Relaxed structures: Fm-3m Cu(111) on Pnma PtSi(011)

14 cells of Cu(111) on 2 of PtSi(011), with [2-31] along [01-1]; the film is strained by +4.0% and −3.0% in the plane and −0.1% along its normal. The learned potential PET-MAD placed the film on the substrate, for up to three pairs of terminations. DFT then relaxed up to 6 Å on each side of the interface, with the rest of the substrate held and the rest of the film rigid, and the same atoms of each slab alone.

The interface (Cu84Pt32Si32), relaxed in r2SCAN+rVV10:
148
Lattice="0 6.9418 0 -11.2212 0 0 0 0 35.84" pbc="T T F"
Si -6.581 3.049 6.535
Si -0.97 3.049 6.535
Si -7.446 6.523 6.54
Si -1.835 6.523 6.54
Pt -8.42 1.65 7.349
Pt -2.809 1.65 7.349
Pt -5.614 5.12 7.353
Pt -0.003 5.12 7.353
Pt -5.656 1.035 7.587
Pt -0.045 1.035 7.587
Pt -8.376 4.506 7.582
Pt -2.765 4.506 7.582
Si -10.206 3.086 8.313
Si -4.596 3.086 8.313
Si -9.436 6.557 8.318
Si -3.825 6.557 8.318
Si -7.383 1.318 9.465
Si -1.773 1.318 9.465
Si -6.643 4.788 9.468
Si -1.032 4.788 9.468
Pt -8.416 3.368 10.335
Pt -2.805 3.368 10.335
Pt -5.612 6.839 10.338
Pt -0.002 6.839 10.338
Pt -11.199 2.785 10.599
Pt -5.589 2.785 10.599
Pt -8.439 6.256 10.597
Pt -2.828 6.256 10.597
Si -9.411 1.371 11.473
Si -3.8 1.371 11.473
Si -10.226 4.842 11.473
Si -4.616 4.842 11.473
Si -7.411 3.129 12.533
Si -1.793 3.129 12.529
Si -6.621 6.601 12.536
Si -0.997 6.601 12.536
Pt -5.644 1.722 13.374
Pt -0.028 1.721 13.378
Pt -8.385 5.181 13.373
Pt -2.768 5.189 13.362
Pt -8.446 1.13 13.662
Pt -2.823 1.142 13.654
Pt -11.194 4.611 13.68
Pt -5.581 4.603 13.665
Si -9.447 3.187 14.526
Si -3.825 3.192 14.543
Si -4.58 6.665 14.496
Si -10.193 6.66 14.558
Si -1.795 4.963 15.644
Si -6.606 1.472 15.653
Si -0.986 1.491 15.655
Si -7.421 4.926 15.655
Pt -8.435 0.037 16.433
Pt -2.825 0.104 16.386
Pt -5.577 3.552 16.437
Pt -11.212 3.569 16.453
Pt -8.389 2.867 16.647
Pt -5.623 6.379 16.628
Pt -2.774 2.935 16.698
Pt -0.021 6.417 16.705
Si -4.636 1.512 17.437
Si -3.768 5.032 17.425
Si -10.238 1.543 17.483
Si -9.394 4.937 17.464
Cu -0.939 2.566 18.972
Cu -1.794 6.932 18.974
Cu -8.26 1.12 19.052
Cu -7.388 3.61 19.098
Cu -0.12 5.035 19.099
Cu -6.614 6.088 19.128
Cu -9.769 3.129 19.219
Cu -5.018 4.065 19.198
Cu -4.223 6.591 19.172
Cu -5.853 1.615 19.347
Cu -3.322 2.05 19.267
Cu -2.543 4.479 19.268
Cu -10.7 0.547 19.421
Cu -8.941 5.646 19.494
Cu -6.839 0.469 21.243
Cu -1.916 1.446 21.158
Cu -8.347 2.483 21.198
Cu -1.169 3.931 21.197
Cu -5.186 5.476 21.234
Cu -2.797 5.973 21.196
Cu -4.378 1.007 21.288
Cu -10.779 2.055 21.28
Cu -5.984 3.023 21.279
Cu -3.588 3.47 21.285
Cu -10.002 4.462 21.316
Cu -7.545 4.956 21.296
Cu -0.42 6.357 21.262
Cu -9.236 0.081 21.375
Cu -2.959 0.415 23.284
Cu -0.56 0.907 23.27
Cu -9.385 1.459 23.338
Cu -6.979 1.905 23.284
Cu -4.58 2.403 23.321
Cu -2.172 2.872 23.268
Cu -11.009 3.407 23.328
Cu -8.579 3.883 23.295
Cu -6.171 4.397 23.324
Cu -3.777 4.893 23.292
Cu -1.394 5.354 23.286
Cu -10.204 5.874 23.329
Cu -7.793 6.369 23.324
Cu -5.384 6.869 23.29
Cu -10.402 0.351 25.349
Cu -7.998 0.847 25.349
Cu -5.593 1.343 25.349
Cu -3.189 1.839 25.349
Cu -0.784 2.334 25.349
Cu -9.601 2.83 25.349
Cu -7.196 3.326 25.349
Cu -4.792 3.822 25.349
Cu -2.387 4.318 25.349
Cu -11.204 4.814 25.349
Cu -8.799 5.309 25.349
Cu -6.395 5.805 25.349
Cu -3.99 6.301 25.349
Cu -1.586 6.797 25.349
Cu -6.626 0.292 27.374
Cu -4.221 0.788 27.374
Cu -1.817 1.284 27.374
Cu -10.633 1.78 27.374
Cu -8.229 2.276 27.374
Cu -5.824 2.771 27.374
Cu -3.42 3.267 27.374
Cu -1.015 3.763 27.374
Cu -9.832 4.259 27.374
Cu -7.427 4.755 27.374
Cu -5.023 5.25 27.374
Cu -2.618 5.746 27.374
Cu -0.214 6.242 27.374
Cu -9.03 6.738 27.374
Cu -2.848 0.239 29.39
Cu -0.443 0.735 29.39
Cu -9.26 1.231 29.39
Cu -6.855 1.727 29.39
Cu -4.451 2.223 29.39
Cu -2.046 2.719 29.39
Cu -10.863 3.214 29.39
Cu -8.459 3.71 29.39
Cu -6.054 4.206 29.39
Cu -3.649 4.702 29.39
Cu -1.245 5.198 29.39
Cu -10.062 5.694 29.39
Cu -7.657 6.19 29.39
Cu -5.252 6.685 29.39

The strained slab of Fm-3m Cu(111) alone (Cu84), relaxed in r2SCAN+rVV10:
84
Lattice="0 6.9418 0 -11.2212 0 0 0 0 24" pbc="T T F"
Cu -1.767 0.062 6.895
Cu -10.584 0.557 6.895
Cu -8.179 1.053 6.895
Cu -5.775 1.549 6.895
Cu -3.37 2.045 6.895
Cu -0.966 2.541 6.895
Cu -9.782 3.037 6.895
Cu -7.378 3.532 6.895
Cu -4.973 4.028 6.895
Cu -2.569 4.524 6.895
Cu -0.164 5.021 6.895
Cu -8.981 5.516 6.895
Cu -6.576 6.012 6.895
Cu -4.172 6.508 6.895
Cu -9.196 0.008 8.922
Cu -6.792 0.504 8.922
Cu -4.388 1 8.922
Cu -1.983 1.496 8.923
Cu -10.8 1.991 8.923
Cu -8.395 2.487 8.922
Cu -5.991 2.983 8.922
Cu -3.586 3.479 8.922
Cu -1.181 3.975 8.922
Cu -9.998 4.471 8.922
Cu -7.594 4.966 8.922
Cu -5.189 5.462 8.922
Cu -2.784 5.958 8.922
Cu -0.38 6.455 8.923
Cu -2.978 0.428 10.965
Cu -0.574 0.925 10.966
Cu -9.391 1.421 10.965
Cu -6.986 1.916 10.965
Cu -4.582 2.412 10.965
Cu -2.177 2.908 10.965
Cu -10.994 3.404 10.965
Cu -8.589 3.9 10.965
Cu -6.185 4.396 10.965
Cu -3.78 4.891 10.965
Cu -1.375 5.387 10.965
Cu -10.192 5.883 10.965
Cu -7.787 6.379 10.965
Cu -5.383 6.875 10.965
Cu -10.416 0.375 13.015
Cu -8.011 0.871 13.015
Cu -5.607 1.367 13.015
Cu -3.202 1.863 13.015
Cu -0.798 2.358 13.015
Cu -9.614 2.854 13.015
Cu -7.21 3.35 13.015
Cu -4.805 3.846 13.015
Cu -2.401 4.342 13.015
Cu -11.217 4.838 13.015
Cu -8.813 5.333 13.015
Cu -6.408 5.829 13.015
Cu -4.004 6.325 13.015
Cu -1.599 6.821 13.015
Cu -6.639 0.316 15.04
Cu -4.234 0.812 15.04
Cu -1.83 1.308 15.04
Cu -10.647 1.804 15.04
Cu -8.242 2.3 15.04
Cu -5.837 2.795 15.04
Cu -3.433 3.291 15.04
Cu -1.028 3.787 15.04
Cu -9.845 4.283 15.04
Cu -7.441 4.779 15.04
Cu -5.036 5.275 15.04
Cu -2.631 5.771 15.04
Cu -0.227 6.266 15.04
Cu -9.044 6.762 15.04
Cu -2.861 0.264 17.056
Cu -0.457 0.759 17.056
Cu -9.273 1.255 17.056
Cu -6.869 1.751 17.056
Cu -4.464 2.247 17.056
Cu -2.06 2.743 17.056
Cu -10.876 3.239 17.056
Cu -8.472 3.734 17.056
Cu -6.067 4.23 17.056
Cu -3.663 4.726 17.056
Cu -1.258 5.222 17.056
Cu -10.075 5.718 17.056
Cu -7.67 6.214 17.056
Cu -5.266 6.71 17.056
